Relaxed structures from a DFT study of Te on Si's site next to a vacancy of Si in Si (Fd-3m)

They can include metastable forms and reference structures, such as a clean host or a free molecule. Learned potentials proposed many of the starting structures, and made any amorphous part.

A periodic cell (Si214Te, charge +1, net moment 1 μB), relaxed in HSE06:
215
Lattice="16.3327 0 0 0 0 16.3327 0 -16.3327 0" pbc="T T T"
Si 11.578 -15.657 0.662
Si 0.7 -15.635 0.709
Si 6.131 -15.641 0.693
Si 3.414 -12.924 0.693
Si 8.852 -12.93 0.674
Si 14.297 -12.932 0.672
Si 0.684 -10.224 0.664
Si 6.125 -10.203 0.674
Si 11.567 -10.215 0.681
Si 3.398 -7.476 0.662
Si 8.84 -7.487 0.681
Si 14.279 -7.508 0.685
Si 0.636 -4.811 0.734
Si 6.122 -4.757 0.672
Si 11.547 -4.776 0.685
Si 14.244 -2.086 0.734
Si 3.42 -2.023 0.709
Si 8.831 -2.038 0.664
Si 4.771 -14.283 2.05
Si 10.221 -14.291 2.029
Si 2.045 -11.561 2.045
Si 7.491 -11.564 2.033
Si 12.933 -11.575 2.039
Si 15.652 -8.869 2.034
Si 4.764 -8.833 2.029
Si 10.205 -8.85 2.04
Si 7.48 -6.122 2.039
Si 12.918 -6.136 2.04
Si 10.185 -3.402 2.034
Si 7.493 -0.677 2.045
Si 15.646 -14.282 2.054
Si 2.044 -6.15 2.062
Si 4.773 -3.409 2.054
Si 15.637 -3.417 2.08
Si 2.039 -0.683 2.065
Si 12.905 -0.678 2.062
Si 14.287 -15.654 3.406
Si 3.41 -15.645 3.407
Si 8.865 -15.649 3.398
Si 0.684 -12.922 3.405
Si 6.136 -12.919 3.404
Si 11.574 -12.934 3.401
Si 3.405 -10.189 3.398
Si 8.847 -10.208 3.403
Si 14.292 -10.218 3.404
Si 0.674 -7.514 3.408
Si 6.121 -7.481 3.401
Si 11.562 -7.493 3.407
Si 3.401 -4.768 3.406
Si 8.837 -4.763 3.404
Si 14.27 -4.785 3.42
Si 0.676 -2.046 3.417
Si 6.133 -2.038 3.405
Si 11.541 -2.048 3.408
Si 2.044 -14.285 4.76
Si 7.507 -14.283 4.752
Si 12.931 -14.293 4.77
Si 10.213 -11.57 4.761
Si 15.654 -11.572 4.772
Si 4.772 -11.547 4.752
Si 12.929 -8.855 4.764
Si 2.043 -8.85 4.781
Si 7.485 -8.842 4.761
Si 4.762 -6.124 4.77
Si 10.2 -6.126 4.764
Si 15.645 -6.15 4.763
Si 2.041 -3.41 4.765
Si 7.483 -3.401 4.772
Si 12.905 -3.41 4.763
Si 4.77 -0.678 4.76
Si 10.205 -0.679 4.782
Si 15.645 -0.681 4.765
Si 0.682 -15.651 6.114
Si 11.581 -15.655 6.139
Si 6.145 -15.645 6.103
Si 3.41 -12.91 6.103
Si 8.859 -12.927 6.129
Si 14.295 -12.936 6.131
Si 0.684 -10.219 6.138
Si 6.128 -10.195 6.129
Si 11.571 -10.213 6.128
Si 3.4 -7.474 6.139
Si 8.842 -7.484 6.128
Si 14.286 -7.502 6.134
Si 0.675 -4.782 6.109
Si 6.119 -4.76 6.131
Si 11.553 -4.768 6.134
Si 3.404 -2.04 6.114
Si 8.836 -2.038 6.138
Si 14.273 -2.047 6.109
Si 4.795 -14.26 7.434
Si 15.628 -3.427 7.443
Si 10.22 -14.291 7.494
Si 15.662 -14.299 7.488
Si 2.053 -11.579 7.495
Si 7.496 -11.558 7.483
Si 12.935 -11.574 7.49
Si 15.652 -8.86 7.496
Si 4.764 -8.835 7.494
Si 10.208 -8.847 7.484
Si 2.034 -6.109 7.501
Si 7.481 -6.12 7.49
Si 12.92 -6.135 7.487
Si 4.756 -3.393 7.488
Si 10.195 -3.402 7.496
Si 2.045 -0.677 7.467
Si 7.475 -0.669 7.495
Si 12.946 -0.688 7.501
Si 3.439 -15.616 8.769
Si 8.85 -15.648 8.848
Si 6.135 -12.92 8.836
Si 3.407 -10.204 8.848
Si 0.681 -7.49 8.848
Si 14.285 -4.77 8.836
Si 0.655 -2.067 8.777
Si 11.565 -2.041 8.848
Si 14.325 -15.665 8.864
Si 0.694 -12.954 8.854
Si 11.588 -12.937 8.859
Si 8.853 -10.201 8.852
Si 14.298 -10.228 8.861
Si 6.118 -7.467 8.859
Si 11.563 -7.492 8.853
Si 8.827 -4.757 8.861
Si 3.39 -4.73 8.864
Si 6.101 -2.028 8.854
Si 2.094 -14.323 10.184
Si 7.491 -14.281 10.201
Si 12.96 -14.308 10.216
Si 4.774 -11.564 10.201
Si 10.219 -11.57 10.208
Si 15.671 -11.598 10.216
Si 12.932 -8.857 10.209
Si 2.042 -8.848 10.211
Si 7.485 -8.836 10.208
Si 4.746 -6.095 10.216
Si 10.198 -6.122 10.209
Si 15.643 -6.13 10.199
Si 7.457 -3.384 10.216
Si 12.924 -3.412 10.199
Si 2.012 -3.332 10.204
Si 10.207 -0.68 10.211
Si 15.723 -0.71 10.204
Si 4.732 -0.628 10.184
Si 1.02 -15.932 11.529
Si 0.692 -4.765 11.542
Si 14.29 -2.03 11.542
Si 3.123 -1.702 11.529
Si 11.576 -15.655 11.568
Si 6.123 -15.638 11.553
Si 14.399 -13.038 11.583
Si 3.417 -12.932 11.553
Si 8.853 -12.926 11.567
Si 0.688 -10.219 11.569
Si 6.129 -10.202 11.567
Si 11.596 -10.234 11.574
Si 3.399 -7.479 11.568
Si 8.82 -7.459 11.574
Si 14.291 -7.492 11.569
Si 11.562 -4.764 11.569
Si 6.016 -4.656 11.583
Si 8.836 -2.034 11.569
Si 15.859 -14.478 12.897
Si 4.775 -14.28 12.921
Si 10.212 -14.292 12.925
Si 2.055 -11.581 12.922
Si 7.492 -11.563 12.927
Si 12.989 -11.628 12.919
Si 10.204 -8.85 12.922
Si 15.653 -8.858 12.924
Si 4.762 -8.843 12.925
Si 2.03 -6.122 12.928
Si 7.426 -6.066 12.919
Si 12.911 -6.144 12.924
Si 15.546 -3.508 12.869
Si 10.197 -3.402 12.924
Si 4.577 -3.195 12.897
Si 7.473 -0.667 12.922
Si 12.933 -0.692 12.928
Te 0.785 -1.937 14.218
Si 14.32 -15.657 14.258
Si 3.444 -15.61 14.311
Si 8.843 -15.648 14.283
Si 0.706 -12.965 14.274
Si 6.133 -12.922 14.291
Si 11.58 -12.935 14.281
Si 3.406 -10.211 14.283
Si 8.85 -10.205 14.289
Si 14.298 -10.225 14.285
Si 0.678 -7.495 14.286
Si 6.119 -7.474 14.281
Si 11.556 -7.498 14.293
Si 8.829 -4.757 14.285
Si 14.251 -4.804 14.326
Si 3.398 -4.735 14.258
Si 6.09 -2.016 14.274
Si 11.559 -2.044 14.286
Si 7.486 -14.29 15.649
Si 12.949 -14.294 15.635
Si 4.765 -11.568 15.649
Si 10.215 -11.571 15.644
Si 15.663 -11.594 15.63
Si 2.043 -8.853 15.644
Si 12.926 -8.865 15.644
Si 7.483 -8.84 15.644
Si 4.761 -6.106 15.635
Si 10.19 -6.129 15.644
Si 7.46 -3.392 15.63
Si 10.202 -0.679 15.644
Si 2.058 -14.29 15.658
Si 15.644 -6.155 15.658
Si 12.899 -3.411 15.658
Si 4.765 -0.664 15.658
Si 2.101 -3.514 15.787
Si 15.54 -0.622 15.787

A periodic cell (Si214Te, charge -2), relaxed in HSE06:
215
Lattice="16.3327 0 0 0 0 16.3327 0 -16.3327 0" pbc="T T T"
Si 0.681 -15.656 0.684
Si 6.117 -15.656 0.691
Si 11.564 -15.653 0.679
Si 3.399 -12.938 0.691
Si 8.844 -12.932 0.683
Si 14.293 -12.93 0.681
Si 0.683 -10.211 0.683
Si 6.123 -10.211 0.683
Si 11.57 -10.207 0.68
Si 3.402 -7.49 0.679
Si 8.848 -7.485 0.68
Si 14.295 -7.48 0.674
Si 0.681 -4.76 0.68
Si 6.125 -4.762 0.681
Si 11.575 -4.759 0.674
Si 3.399 -2.041 0.684
Si 8.844 -2.039 0.683
Si 14.294 -2.041 0.68
Si 10.202 -14.295 2.047
Si 15.651 -14.293 2.046
Si 7.481 -11.574 2.047
Si 12.929 -11.571 2.043
Si 4.76 -8.853 2.047
Si 10.207 -8.847 2.043
Si 15.653 -8.848 2.037
Si 2.043 -6.129 2.037
Si 7.484 -6.126 2.043
Si 12.934 -6.121 2.039
Si 4.762 -3.403 2.046
Si 10.207 -3.402 2.037
Si 15.657 -3.398 2.049
Si 12.926 -0.679 2.037
Si 4.75 -14.305 2.062
Si 2.033 -11.582 2.054
Si 2.036 -0.686 2.054
Si 7.473 -0.689 2.054
Si 3.389 -15.666 3.434
Si 8.837 -15.656 3.411
Si 14.29 -15.66 3.399
Si 0.686 -12.956 3.429
Si 6.117 -12.937 3.41
Si 11.567 -12.934 3.406
Si 3.399 -10.218 3.411
Si 8.844 -10.211 3.404
Si 14.293 -10.208 3.402
Si 0.68 -7.49 3.398
Si 6.121 -7.488 3.406
Si 11.571 -7.484 3.401
Si 3.395 -4.765 3.399
Si 8.846 -4.762 3.402
Si 14.292 -4.763 3.406
Si 0.679 -2.043 3.425
Si 6.098 -2.037 3.429
Si 11.565 -2.043 3.398
Si 2.006 -14.347 4.819
Si 7.466 -14.305 4.778
Si 12.934 -14.292 4.765
Si 4.75 -11.589 4.778
Si 10.202 -11.574 4.768
Si 15.651 -11.573 4.765
Si 7.48 -8.853 4.768
Si 2.041 -8.847 4.767
Si 12.93 -8.846 4.765
Si 4.763 -6.121 4.765
Si 10.208 -6.125 4.765
Si 15.66 -6.128 4.762
Si 2.058 -3.406 4.776
Si 7.482 -3.403 4.765
Si 12.927 -3.395 4.762
Si 4.708 -0.716 4.819
Si 10.208 -0.681 4.767
Si 15.649 -0.664 4.776
Si 6.093 -15.666 6.138
Si 11.576 -15.657 6.129
Si 3.389 -12.962 6.138
Si 8.837 -12.938 6.128
Si 14.29 -12.927 6.132
Si 0.681 -10.212 6.128
Si 6.117 -10.218 6.128
Si 11.564 -10.207 6.125
Si 3.398 -7.479 6.129
Si 8.848 -7.49 6.125
Si 14.293 -7.482 6.124
Si 0.664 -4.751 6.121
Si 6.128 -4.765 6.132
Si 11.573 -4.762 6.124
Si 14.304 -2.058 6.121
Si 8.843 -2.041 6.128
Si 0.69 -15.74 6.212
Si 3.315 -2.033 6.212
Si 4.708 -14.347 7.521
Si 10.208 -14.294 7.486
Si 15.649 -14.304 7.469
Si 2.036 -11.582 7.491
Si 7.473 -11.582 7.494
Si 12.926 -11.565 7.485
Si 4.76 -8.847 7.486
Si 10.211 -8.844 7.488
Si 15.656 -8.843 7.487
Si 2.044 -6.102 7.484
Si 7.49 -6.129 7.485
Si 12.956 -6.098 7.491
Si 4.751 -3.406 7.469
Si 10.212 -3.399 7.487
Si 15.74 -3.314 7.495
Si 7.473 -0.686 7.491
Si 12.953 -0.679 7.484
Te 1.362 -1.36 8.165
Si 3.315 -15.74 8.838
Si 8.843 -15.656 8.846
Si 0.679 -12.953 8.849
Si 6.099 -12.956 8.842
Si 11.565 -12.926 8.848
Si 3.399 -10.212 8.846
Si 8.844 -10.211 8.845
Si 14.294 -10.208 8.846
Si 0.686 -7.473 8.841
Si 6.129 -7.49 8.848
Si 11.582 -7.473 8.839
Si 8.847 -4.76 8.846
Si 14.347 -4.708 8.811
Si 6.102 -2.043 8.849
Si 11.582 -2.036 8.841
Si 14.304 -15.649 8.863
Si 3.406 -4.751 8.863
Si 2.032 -3.314 10.12
Si 15.74 -0.69 10.12
Si 2.058 -14.304 10.211
Si 7.482 -14.293 10.209
Si 12.927 -14.29 10.2
Si 4.762 -11.573 10.209
Si 10.207 -11.564 10.207
Si 15.657 -11.576 10.203
Si 2.041 -8.843 10.204
Si 7.49 -8.848 10.207
Si 12.938 -8.836 10.204
Si 4.765 -6.128 10.2
Si 10.218 -6.116 10.204
Si 15.666 -6.093 10.194
Si 7.479 -3.398 10.203
Si 12.962 -3.389 10.194
Si 4.751 -0.664 10.211
Si 10.212 -0.681 10.204
Si 0.717 -4.708 11.513
Si 14.347 -2.006 11.513
Si 6.128 -15.66 11.57
Si 11.573 -15.651 11.567
Si 0.664 -15.649 11.556
Si 3.395 -12.927 11.57
Si 8.846 -12.93 11.567
Si 14.292 -12.934 11.568
Si 0.681 -10.208 11.566
Si 6.125 -10.208 11.567
Si 11.575 -10.201 11.565
Si 3.403 -7.482 11.567
Si 8.853 -7.48 11.565
Si 14.305 -7.465 11.555
Si 6.121 -4.763 11.568
Si 11.589 -4.749 11.555
Si 3.406 -2.058 11.556
Si 8.847 -2.041 11.566
Si 4.763 -14.292 12.926
Si 10.208 -14.293 12.93
Si 15.66 -14.29 12.933
Si 2.043 -11.565 12.934
Si 7.484 -11.571 12.931
Si 12.934 -11.567 12.926
Si 4.762 -8.846 12.93
Si 10.211 -8.844 12.928
Si 15.656 -8.836 12.922
Si 2.037 -6.098 12.904
Si 7.488 -6.121 12.926
Si 12.938 -6.117 12.922
Si 4.765 -3.395 12.933
Si 10.218 -3.399 12.922
Si 15.666 -3.389 12.898
Si 2.044 -0.679 12.907
Si 7.49 -0.679 12.934
Si 12.956 -0.685 12.904
Si 3.398 -15.657 14.284
Si 8.848 -15.653 14.296
Si 14.293 -15.651 14.287
Si 0.68 -12.926 14.295
Si 6.121 -12.934 14.293
Si 11.571 -12.929 14.289
Si 3.402 -10.207 14.295
Si 8.848 -10.207 14.29
Si 14.295 -10.202 14.285
Si 0.689 -7.473 14.278
Si 6.126 -7.484 14.289
Si 11.574 -7.48 14.286
Si 3.403 -4.762 14.287
Si 8.853 -4.759 14.285
Si 14.305 -4.749 14.271
Si 0.686 -2.036 14.278
Si 6.129 -2.043 14.295
Si 11.582 -2.033 14.278
Si 2.04 -8.844 15.649
Si 12.932 -8.844 15.649
Si 10.211 -6.123 15.649
Si 15.656 -6.116 15.642
Si 2.041 -3.399 15.648
Si 12.938 -3.399 15.642
Si 10.211 -0.683 15.649
Si 15.656 -0.681 15.648
Si 2.041 -14.294 15.652
Si 7.48 -14.295 15.658
Si 12.93 -14.293 15.651
Si 4.76 -11.574 15.658
Si 10.207 -11.57 15.653
Si 15.653 -11.564 15.653
Si 7.485 -8.847 15.653
Si 4.762 -6.125 15.651
Si 7.49 -3.402 15.653
Si 4.76 -0.681 15.652

A periodic cell (Si214Te, charge -1, net moment 1 μB), relaxed in HSE06:
215
Lattice="16.3327 0 0 0 0 16.3327 0 -16.3327 0" pbc="T T T"
Si 0.685 -15.651 0.681
Si 11.573 -15.653 0.685
Si 6.132 -15.647 0.676
Si 3.407 -12.923 0.676
Si 8.853 -12.929 0.685
Si 14.297 -12.934 0.685
Si 0.686 -10.213 0.686
Si 6.126 -10.202 0.685
Si 11.572 -10.21 0.682
Si 3.402 -7.482 0.686
Si 8.845 -7.483 0.682
Si 14.292 -7.492 0.683
Si 0.68 -4.769 0.675
Si 6.121 -4.757 0.685
Si 11.563 -4.763 0.683
Si 3.404 -2.037 0.681
Si 8.841 -2.036 0.686
Si 14.285 -2.043 0.675
Si 4.77 -14.285 2.03
Si 10.211 -14.293 2.05
Si 15.658 -14.295 2.049
Si 7.488 -11.567 2.045
Si 12.933 -11.573 2.045
Si 15.654 -8.855 2.045
Si 4.762 -8.843 2.05
Si 10.208 -8.847 2.041
Si 2.043 -6.119 2.046
Si 7.482 -6.122 2.045
Si 12.928 -6.127 2.041
Si 4.76 -3.397 2.049
Si 10.2 -3.401 2.045
Si 15.65 -3.405 2.027
Si 2.044 -0.678 2.045
Si 12.935 -0.679 2.045
Si 2.043 -11.579 2.051
Si 7.476 -0.679 2.051
Si 14.308 -15.667 3.411
Si 3.415 -15.64 3.392
Si 8.841 -15.649 3.409
Si 0.698 -12.955 3.421
Si 6.126 -12.929 3.403
Si 11.579 -12.935 3.412
Si 3.406 -10.214 3.409
Si 8.849 -10.206 3.407
Si 14.298 -10.221 3.411
Si 0.684 -7.49 3.4
Si 6.119 -7.476 3.412
Si 11.568 -7.487 3.405
Si 8.834 -4.757 3.411
Si 14.292 -4.763 3.396
Si 3.388 -4.747 3.411
Si 0.671 -2.051 3.388
Si 6.1 -2.024 3.421
Si 11.565 -2.038 3.4
Si 2.039 -14.339 4.789
Si 7.472 -14.296 4.775
Si 12.952 -14.298 4.768
Si 4.758 -11.583 4.775
Si 10.21 -11.573 4.766
Si 15.663 -11.589 4.769
Si 12.932 -8.853 4.763
Si 2.043 -8.85 4.767
Si 7.482 -8.845 4.767
Si 4.757 -6.103 4.768
Si 10.202 -6.123 4.763
Si 15.653 -6.127 4.757
Si 7.466 -3.392 4.769
Si 12.928 -3.402 4.757
Si 2.066 -3.344 4.774
Si 4.716 -0.683 4.789
Si 10.205 -0.679 4.767
Si 15.71 -0.655 4.774
Si 11.575 -15.652 6.123
Si 6.089 -15.642 6.133
Si 3.413 -12.967 6.133
Si 14.352 -12.987 6.143
Si 8.842 -12.931 6.125
Si 0.69 -10.221 6.127
Si 6.124 -10.213 6.125
Si 11.581 -10.221 6.128
Si 3.403 -7.479 6.123
Si 8.834 -7.474 6.128
Si 14.295 -7.489 6.122
Si 0.7 -4.756 6.092
Si 11.566 -4.76 6.122
Si 6.068 -4.703 6.144
Si 8.834 -2.033 6.128
Si 14.299 -2.022 6.092
Si 0.91 -15.872 6.186
Si 3.184 -1.812 6.186
Si 15.787 -14.398 7.433
Si 15.587 -3.468 7.432
Si 4.657 -3.268 7.434
Si 4.706 -14.349 7.546
Si 10.207 -14.293 7.484
Si 2.05 -11.593 7.482
Si 7.477 -11.578 7.492
Si 12.961 -11.597 7.476
Si 10.204 -8.851 7.481
Si 15.656 -8.855 7.481
Si 4.762 -8.847 7.484
Si 2.037 -6.115 7.482
Si 7.457 -6.094 7.476
Si 12.92 -6.134 7.479
Si 10.2 -3.399 7.481
Si 7.462 -0.673 7.482
Si 12.939 -0.685 7.482
Te 0.896 -1.826 8.645
Si 3.247 -15.809 8.713
Si 8.836 -15.65 8.841
Si 14.315 -15.635 8.811
Si 0.71 -12.976 8.846
Si 6.104 -12.951 8.833
Si 11.574 -12.93 8.839
Si 3.405 -10.219 8.841
Si 8.844 -10.211 8.842
Si 14.3 -10.222 8.844
Si 0.685 -7.49 8.839
Si 6.125 -7.48 8.839
Si 11.562 -7.493 8.845
Si 8.833 -4.755 8.844
Si 3.42 -4.74 8.812
Si 6.079 -2.012 8.846
Si 11.565 -2.037 8.839
Si 14.271 -4.783 8.86
Si 2.125 -14.326 10.167
Si 7.479 -14.287 10.207
Si 12.943 -14.29 10.194
Si 4.767 -11.576 10.207
Si 10.211 -11.569 10.203
Si 15.673 -11.592 10.187
Si 2.046 -8.853 10.2
Si 12.933 -8.855 10.2
Si 7.486 -8.843 10.203
Si 4.765 -6.112 10.194
Si 10.2 -6.122 10.2
Si 15.652 -6.138 10.205
Si 7.463 -3.382 10.187
Si 12.917 -3.403 10.205
Si 10.202 -0.676 10.2
Si 4.73 -0.597 10.167
Si 2.105 -3.458 10.284
Si 15.597 -0.617 10.284
Si 6.124 -15.655 11.568
Si 11.575 -15.651 11.555
Si 0.722 -15.614 11.567
Si 3.399 -12.931 11.568
Si 8.848 -12.93 11.562
Si 14.301 -12.929 11.561
Si 0.685 -10.219 11.559
Si 6.125 -10.207 11.562
Si 11.571 -10.21 11.567
Si 3.404 -7.48 11.555
Si 8.845 -7.484 11.567
Si 14.289 -7.494 11.568
Si 0.66 -4.776 11.584
Si 6.125 -4.754 11.561
Si 11.561 -4.766 11.568
Si 14.279 -2.062 11.584
Si 3.441 -2 11.567
Si 8.836 -2.037 11.559
Si 4.772 -14.283 12.926
Si 10.215 -14.29 12.922
Si 15.66 -14.286 12.93
Si 2.052 -11.565 12.93
Si 7.488 -11.567 12.926
Si 12.936 -11.572 12.925
Si 15.657 -8.857 12.922
Si 4.765 -8.84 12.923
Si 10.208 -8.847 12.927
Si 2.047 -6.129 12.932
Si 7.483 -6.119 12.925
Si 12.927 -6.128 12.926
Si 4.769 -3.395 12.93
Si 10.198 -3.398 12.922
Si 15.651 -3.404 12.948
Si 2.044 -0.678 12.931
Si 7.491 -0.67 12.93
Si 12.925 -0.675 12.932
Si 8.857 -15.651 14.29
Si 3.41 -15.645 14.288
Si 14.296 -15.65 14.289
Si 0.687 -12.923 14.291
Si 6.129 -12.926 14.292
Si 11.574 -12.931 14.288
Si 3.404 -10.198 14.29
Si 8.848 -10.207 14.291
Si 14.295 -10.211 14.29
Si 0.681 -7.494 14.289
Si 6.124 -7.481 14.288
Si 11.568 -7.487 14.292
Si 3.405 -4.758 14.289
Si 8.844 -4.76 14.29
Si 14.284 -4.771 14.296
Si 0.685 -2.037 14.297
Si 6.132 -2.035 14.291
Si 11.56 -2.041 14.289
Si 7.495 -14.288 15.649
Si 4.767 -11.56 15.65
Si 15.653 -6.133 15.65
Si 12.922 -3.402 15.65
Si 2.045 -14.289 15.651
Si 12.933 -14.291 15.654
Si 10.211 -11.57 15.651
Si 15.656 -11.57 15.656
Si 2.045 -8.846 15.658
Si 7.485 -8.844 15.651
Si 12.932 -8.85 15.651
Si 4.763 -6.122 15.654
Si 10.205 -6.123 15.651
Si 2.044 -3.403 15.654
Si 7.484 -3.399 15.656
Si 4.766 -0.677 15.651
Si 10.209 -0.677 15.658
Si 15.652 -0.678 15.654

A periodic cell (Si214Te, net moment 2 μB), relaxed in HSE06:
215
Lattice="16.3327 0 0 0 0 16.3327 0 -16.3327 0" pbc="T T T"
Si 6.1 -15.661 0.653
Si 11.568 -15.653 0.674
Si 0.706 -15.631 0.679
Si 3.394 -12.954 0.653
Si 8.841 -12.935 0.674
Si 14.294 -12.928 0.675
Si 0.681 -10.214 0.677
Si 6.119 -10.214 0.674
Si 11.565 -10.214 0.68
Si 3.402 -7.487 0.674
Si 8.841 -7.49 0.68
Si 14.282 -7.5 0.687
Si 0.651 -4.797 0.712
Si 6.127 -4.761 0.676
Si 11.555 -4.772 0.687
Si 14.258 -2.072 0.712
Si 3.424 -2.016 0.679
Si 8.841 -2.041 0.677
Si 4.76 -14.294 2.026
Si 10.206 -14.292 2.037
Si 15.654 -14.286 2.04
Si 2.045 -11.581 2.027
Si 7.484 -11.571 2.037
Si 12.93 -11.572 2.04
Si 15.654 -8.856 2.043
Si 4.763 -8.849 2.037
Si 10.205 -8.85 2.04
Si 7.483 -6.125 2.04
Si 12.925 -6.129 2.044
Si 4.769 -3.401 2.041
Si 10.199 -3.401 2.043
Si 2.039 -0.683 2.043
Si 7.474 -0.677 2.027
Si 2.046 -6.14 2.055
Si 15.647 -3.407 2.064
Si 12.915 -0.676 2.054
Si 3.405 -15.65 3.399
Si 8.843 -15.654 3.394
Si 14.295 -15.653 3.402
Si 0.685 -12.928 3.402
Si 6.121 -12.933 3.394
Si 11.569 -12.933 3.401
Si 3.401 -10.212 3.394
Si 8.844 -10.21 3.4
Si 14.29 -10.214 3.405
Si 0.678 -7.496 3.411
Si 6.122 -7.486 3.401
Si 11.565 -7.49 3.405
Si 3.402 -4.759 3.402
Si 8.841 -4.764 3.405
Si 14.282 -4.772 3.414
Si 0.682 -2.04 3.41
Si 6.127 -2.037 3.402
Si 11.559 -2.044 3.411
Si 2.043 -14.292 4.763
Si 7.486 -14.291 4.757
Si 12.933 -14.291 4.764
Si 4.764 -11.569 4.757
Si 10.209 -11.57 4.761
Si 15.654 -11.572 4.766
Si 2.045 -8.852 4.767
Si 7.485 -8.846 4.761
Si 12.93 -8.85 4.765
Si 4.763 -6.122 4.763
Si 10.205 -6.125 4.765
Si 15.653 -6.129 4.771
Si 2.044 -3.402 4.769
Si 7.482 -3.401 4.766
Si 12.926 -3.401 4.771
Si 4.763 -0.679 4.763
Si 10.203 -0.677 4.767
Si 15.653 -0.678 4.769
Si 0.685 -15.652 6.128
Si 11.576 -15.654 6.127
Si 6.127 -15.649 6.12
Si 3.406 -12.928 6.12
Si 8.848 -12.931 6.121
Si 14.296 -12.935 6.129
Si 0.683 -10.212 6.127
Si 6.124 -10.206 6.121
Si 11.57 -10.211 6.125
Si 3.401 -7.479 6.127
Si 8.844 -7.485 6.125
Si 14.29 -7.49 6.129
Si 0.681 -4.762 6.129
Si 6.119 -4.759 6.129
Si 11.565 -4.764 6.129
Si 3.403 -2.037 6.128
Si 8.843 -2.039 6.127
Si 14.292 -2.041 6.129
Si 4.767 -14.287 7.479
Si 10.213 -14.291 7.484
Si 15.659 -14.294 7.494
Si 2.044 -11.573 7.488
Si 7.488 -11.567 7.482
Si 12.933 -11.571 7.486
Si 15.654 -8.851 7.488
Si 4.764 -8.842 7.484
Si 10.209 -8.846 7.485
Si 2.045 -6.112 7.496
Si 7.484 -6.122 7.486
Si 12.93 -6.125 7.487
Si 4.761 -3.396 7.494
Si 10.204 -3.401 7.488
Si 15.659 -3.396 7.49
Si 2.047 -0.675 7.493
Si 7.482 -0.678 7.488
Si 12.943 -0.677 7.496
Si 3.413 -15.642 8.846
Si 8.849 -15.649 8.843
Si 6.128 -12.927 8.841
Si 11.576 -12.934 8.848
Si 3.406 -10.206 8.843
Si 8.848 -10.206 8.846
Si 0.685 -7.487 8.843
Si 6.121 -7.479 8.848
Si 11.569 -7.486 8.848
Si 14.294 -4.761 8.843
Si 11.568 -2.037 8.843
Si 14.318 -15.662 8.87
Si 0.692 -12.939 8.854
Si 14.296 -10.214 8.85
Si 8.84 -4.759 8.85
Si 3.393 -4.738 8.869
Si 0.685 -2.037 8.856
Si 6.115 -2.03 8.854
Si 2.044 -14.307 10.221
Si 7.49 -14.287 10.202
Si 12.944 -14.295 10.209
Si 4.767 -11.564 10.202
Si 10.213 -11.569 10.205
Si 15.659 -11.58 10.209
Si 2.043 -8.848 10.207
Si 7.486 -8.842 10.205
Si 12.933 -8.849 10.206
Si 4.76 -6.111 10.209
Si 10.206 -6.122 10.206
Si 15.654 -6.125 10.201
Si 7.475 -3.396 10.209
Si 12.93 -3.401 10.201
Si 2.07 -3.333 10.25
Si 4.748 -0.678 10.221
Si 10.207 -0.679 10.207
Si 15.723 -0.651 10.251
Si 0.706 -4.763 11.545
Si 14.292 -2.016 11.545
Si 0.848 -15.736 11.65
Si 11.571 -15.65 11.565
Si 6.124 -15.642 11.556
Si 14.318 -12.955 11.576
Si 3.413 -12.931 11.556
Si 8.849 -12.928 11.564
Si 0.685 -10.214 11.567
Si 6.127 -10.206 11.564
Si 11.576 -10.213 11.569
Si 3.405 -7.484 11.565
Si 8.842 -7.479 11.569
Si 14.295 -7.487 11.567
Si 11.568 -4.759 11.567
Si 6.1 -4.737 11.576
Si 8.841 -2.037 11.567
Si 3.319 -1.876 11.648
Si 4.749 -14.306 12.924
Si 10.207 -14.292 12.927
Si 15.723 -14.337 12.899
Si 2.047 -11.578 12.923
Si 7.482 -11.573 12.926
Si 12.943 -11.582 12.924
Si 10.203 -8.852 12.925
Si 15.653 -8.854 12.926
Si 4.763 -8.848 12.927
Si 2.039 -6.128 12.931
Si 7.473 -6.112 12.924
Si 12.915 -6.139 12.923
Si 15.557 -3.498 12.865
Si 10.201 -3.402 12.926
Si 4.718 -3.332 12.899
Si 7.477 -0.675 12.923
Si 12.927 -0.683 12.931
Si 3.323 -15.731 14.128
Te 0.822 -1.901 14.149
Si 8.841 -15.652 14.285
Si 14.292 -15.63 14.263
Si 0.684 -12.941 14.284
Si 6.116 -12.939 14.278
Si 11.568 -12.928 14.285
Si 3.403 -10.213 14.284
Si 8.843 -10.212 14.286
Si 14.292 -10.214 14.289
Si 0.682 -7.496 14.288
Si 6.127 -7.487 14.285
Si 11.559 -7.496 14.292
Si 3.424 -4.763 14.263
Si 8.841 -4.762 14.289
Si 14.258 -4.796 14.319
Si 6.113 -2.037 14.284
Si 11.559 -2.04 14.288
Si 2.069 -14.334 15.581
Si 7.476 -14.294 15.644
Si 12.93 -14.286 15.648
Si 4.761 -11.579 15.644
Si 10.204 -11.573 15.649
Si 15.659 -11.575 15.644
Si 2.044 -8.854 15.649
Si 7.482 -8.851 15.649
Si 12.926 -8.856 15.649
Si 4.769 -6.125 15.648
Si 10.199 -6.129 15.649
Si 7.48 -3.396 15.644
Si 4.72 -0.653 15.581
Si 10.201 -0.678 15.649
Si 15.647 -6.15 15.655
Si 2.104 -3.498 15.746
Si 12.905 -3.407 15.655
Si 15.557 -0.618 15.746
